Relaxed crystal structures

PaNiIn (F-43m), relaxed in r2SCAN:
{"group": "F-43m", "cell": {"a": 6.387}, "sites": [["Pa", "4a", 0, 0, 0], ["Ni", "4c", 0.25, 0.25, 0.25], ["In", "4b", 0.5, 0.5, 0.5]]}

NbNiGa (F-43m), relaxed in r2SCAN:
{"group": "F-43m", "cell": {"a": 5.71}, "sites": [["Nb", "4a", 0, 0, 0], ["Ni", "4c", 0.25, 0.25, 0.25], ["Ga", "4b", 0.5, 0.5, 0.5]]}

LiNiAl (Fdd2), relaxed in r2SCAN:
{"group": "Fdd2", "cell": {"a": 4.565, "b": 8.43, "c": 7.489}, "sites": [["Ni", "8a", 0, 0, 0], ["Al", "8a", 0, 0, 0.3275], ["Li", "8a", 0, 0, 0.6748]]}

TaNiAl (F-43m), relaxed in r2SCAN:
{"group": "F-43m", "cell": {"a": 5.735}, "sites": [["Ta", "4a", 0, 0, 0], ["Ni", "4c", 0.25, 0.25, 0.25], ["Al", "4b", 0.5, 0.5, 0.5]]}
